Relaxed surfaces of Ba3GeO (Imma)

Miller indices refer to the conventional cell with roughly a = 7.6 Å, b = 10.6 Å, c = 7.6 Å. A slab's termination, or an adsorbate's site, needn't be the most stable one. Unless it was free, the lattice is the bulk crystal's, which may come from another functional.

A (051) slab (30 Ba, 10 Ge and 10 O atoms), relaxed in r2SCAN+rVV10 with the first 19 atoms held:
50
Lattice="7.5306 0 0 3.7653 19.606 0 0 0 26.1098" pbc="T T F"
Ba 3.765 15.114 11.446
Ge 7.531 14.468 11.63
Ba 1.883 4.862 12.024
Ba 5.648 4.862 12.024
O 7.531 2.93 12.123
Ba 1.883 0.997 12.221
Ba 5.648 0.997 12.221
Ge 3.765 10.998 12.616
Ba 7.531 10.351 12.799
O 7.531 18.907 13.154
Ba 3.765 7.858 13.508
Ge 7.531 7.211 13.691
Ba 5.648 17.212 14.086
Ba 9.413 17.212 14.086
O 3.765 15.279 14.185
Ba 5.648 13.347 14.283
Ba 9.413 13.347 14.283
Ge 3.765 3.741 14.678
Ba 7.531 3.094 14.861
Ba 6.556 19.415 7.838
Ba 9.839 16.193 8.078
O 7.649 17.263 8.253
Ba 5.925 15.408 8.408
Ba 3.654 5.135 8.611
Ge 7.616 5.751 9.154
O 3.817 14.013 9.193
Ba 7.38 2.573 9.346
Ge 3.771 2.211 9.838
Ba 9.374 12.258 9.855
Ba 5.581 12.001 10.008
Ba 5.775 8.155 10.097
Ge 4.123 18.185 10.133
Ba 1.838 8.291 10.162
O 7.53 10.258 10.265
Ba 7.673 17.672 10.828
O 3.778 6.577 10.877
O 7.524 11.575 15.397
Ge 11.275 19.581 15.706
Ba 3.764 0.444 15.775
O 3.765 7.95 16.031
Ba 1.947 9.937 16.188
Ba 5.567 9.949 16.204
Ge 7.543 15.85 16.257
Ba 1.918 5.959 16.378
Ba 5.623 5.974 16.372
Ba 3.761 15.722 16.949
O 7.529 4.349 17.131
Ge 3.756 12.461 17.111
Ba 7.534 13.038 17.663
Ba 7.502 2.318 18.295

A (111) slab (30 Ba, 10 Ge and 10 O atoms), relaxed in r2SCAN+rVV10 with the first 14 atoms held:
50
Lattice="10.6592 0 0 5.3389 11.9699 0 0 0 27.6263" pbc="T T F"
Ba 5.738 5.01 12.247
Ge 13.377 10.836 12.568
Ge 7.932 10.784 12.672
Ba 10.232 4.639 12.994
Ba 10.645 0.851 13.62
Ba 13.315 6.836 13.62
O 5.32 7.224 13.813
O 10.65 7.224 13.813
Ba 5.316 1.627 14.006
Ba 7.985 7.612 14.006
Ba 11.068 9.809 14.633
Ge 2.709 3.664 14.954
Ge 7.922 3.612 15.058
Ba 4.903 9.438 15.38
Ba 5.114 7.125 8.36
Ge 7.974 1.17 8.487
Ba 13.005 9.884 8.7
Ba 5.578 3.281 8.906
Ba 8.178 9.233 9.024
Ba 10.243 3.967 9.061
O 5.326 9.427 9.129
O 10.61 9.639 9.399
Ba 0.08 0.032 9.685
Ge 7.893 6.066 10.107
Ge 2.83 5.876 10.315
Ba 10.53 11.778 10.716
Ba 10.818 7.81 11.102
O 10.625 2.52 11.316
O 5.331 2.503 11.366
Ba 8.023 2.052 11.501
Ba 2.608 2.79 11.604
Ba 5.197 8.824 11.661
Ba 5.444 5.624 15.965
Ba 8.033 11.658 16.022
Ba 7.938 0.426 16.125
O 10.675 11.928 16.311
O 15.969 11.945 16.26
Ba 10.481 6.638 16.524
Ba 10.769 2.67 16.911
Ge 7.811 8.572 17.311
Ge 13.407 8.381 17.52
Ba 5.222 2.446 17.942
O 10.69 4.809 18.227
O 5.314 5.021 18.497
Ba 2.463 5.215 18.602
Ba 11.057 10.481 18.566
Ba 5.062 11.166 18.72
Ba 8.295 4.564 18.926
Ge 7.987 1.308 19.14
Ba 5.526 7.323 19.266

A (161) slab (42 Ba, 14 Ge and 14 O atoms), relaxed in r2SCAN+rVV10 with the first 26 atoms held:
70
Lattice="10.6592 0 0 0.028 16.8629 0 0 0 28.1105" pbc="T T F"
Ba 8.013 15.353 11.717
Ba 5.747 4.653 12.02
Ba 10.241 3.862 12.285
Ba 8.004 10.025 12.589
Ba 10.673 12.827 12.564
Ge 7.932 1.676 13.018
Ge 2.718 1.786 12.981
O 5.339 10.162 13
O 10.668 10.162 13
Ba 10.664 7.498 13.436
Ba 2.674 10.3 13.411
Ba 0.436 16.463 13.714
Ba 4.93 15.672 13.979
Ba 2.665 4.971 14.282
Ba 5.334 7.774 14.257
O 5.33 5.109 14.693
O 10.659 5.109 14.693
Ge 2.621 13.486 14.712
Ge 8.067 13.596 14.675
Ba 5.325 2.445 15.129
Ba 7.994 5.247 15.104
Ba 5.757 11.409 15.408
Ba 10.251 10.619 15.673
Ba 10.654 2.72 15.951
Ba 8.013 16.781 15.976
Ge 2.728 8.542 16.369
Ge 7.856 16.73 8.65
Ba 5.813 14.077 8.756
Ba 10.246 14.086 8.843
Ba 7.604 3.236 8.933
Ba 10.412 6.018 9.335
O 10.406 3.634 9.722
O 5.318 3.305 9.898
Ba 2.877 3.734 9.885
Ba 10.46 0.979 10.068
Ge 8.116 12.096 10.119
Ge 2.717 11.972 10.169
Ba 0.286 9.857 10.279
Ba 4.931 9.048 10.414
Ba 5.401 0.911 10.813
Ba 2.658 15.056 11.052
Ge 2.527 6.749 11.348
O 0.05 15.323 11.266
O 5.267 15.126 11.364
Ge 8.088 6.85 11.496
Ba 5.384 12.584 12.028
O 0.03 0.089 16.518
O 5.281 0.159 16.516
Ba 2.675 0.395 16.673
Ge 8.008 8.357 16.693
Ba 10.529 14.223 16.949
Ba 0.391 6.325 17.037
Ba 5.019 5.403 17.365
Ba 5.305 14.477 17.634
Ba 2.631 11.785 17.694
O 5.405 11.879 17.882
O 10.611 11.61 17.983
Ge 8.174 3.492 18.075
Ge 2.493 3.435 18.153
Ba 5.324 9.262 18.482
Ba 8.021 12.147 18.704
Ba 5.886 1.3 18.954
Ge 7.986 15.374 19.038
Ba 10.268 0.577 19.072
Ba 10.649 9.265 19.195
O 5.267 6.879 19.447
Ba 7.739 6.495 19.583
O 0.199 6.65 19.623
Ba 0.023 4.263 20.131
Ba 2.938 6.55 20.107

A (161) slab (42 Ba, 14 Ge and 14 O atoms), relaxed in r2SCAN+rVV10 with the first 26 atoms held:
70
Lattice="10.6592 0 0 0.028 16.8629 0 0 0 27.391" pbc="T T F"
Ba 10.682 16.177 11.566
Ge 7.941 5.026 12.02
Ge 2.728 5.136 11.983
O 5.348 13.513 12.002
O 10.678 13.513 12.002
Ba 10.673 10.848 12.438
Ba 2.683 13.65 12.413
Ba 0.418 2.95 12.716
Ba 4.912 2.159 12.981
Ba 2.674 8.322 13.285
Ba 5.344 11.124 13.26
Ge 8.048 0.083 13.677
O 5.339 8.459 13.696
O 10.668 8.459 13.696
Ge 2.63 16.836 13.714
Ba 5.334 5.795 14.131
Ba 8.004 8.597 14.106
Ba 5.766 14.76 14.41
Ba 10.26 13.969 14.675
Ba 7.994 3.268 14.978
Ba 10.664 6.07 14.953
O 5.33 3.406 15.389
O 10.659 3.406 15.389
Ge 7.95 11.783 15.408
Ge 2.737 11.893 15.371
Ba 10.654 0.742 15.825
Ba 10.588 0.216 7.881
Ba 7.748 7.105 8.316
Ba 0.106 9.343 8.322
O 10.589 6.942 8.799
Ba 2.924 7.011 8.933
O 5.427 6.703 8.969
Ba 10.617 4.313 9.152
Ge 2.506 15.212 9.241
Ge 8.337 15.368 9.214
Ba 0.158 13.07 9.326
Ba 4.802 12.445 9.396
Ba 2.782 1.534 9.916
Ba 5.432 4.344 9.953
O 0.08 1.841 10.093
Ge 8.242 10.074 10.281
Ge 2.622 10.071 10.389
O 5.305 1.749 10.533
Ba 7.971 1.639 10.615
Ba 5.414 15.955 10.644
Ba 5.662 8.219 11.026
Ba 10.275 7.221 11.368
Ba 7.973 13.284 11.664
Ba 2.705 3.635 15.727
Ba 0.403 9.698 16.023
Ba 5.016 8.7 16.365
Ba 5.264 0.964 16.747
Ba 2.707 15.28 16.776
O 5.373 15.17 16.858
Ge 8.056 6.847 17.002
Ge 2.436 6.845 17.11
O 10.598 15.078 17.298
Ba 5.246 12.574 17.438
Ba 7.896 15.385 17.475
Ba 5.876 4.474 17.995
Ba 10.52 3.849 18.065
Ge 2.34 1.551 18.177
Ge 8.172 1.707 18.15
Ba 0.061 12.606 18.239
O 5.251 10.215 18.422
Ba 7.754 9.908 18.458
O 0.089 9.977 18.592
Ba 10.572 7.575 19.069
Ba 2.93 9.814 19.075
Ba 0.09 16.703 19.51
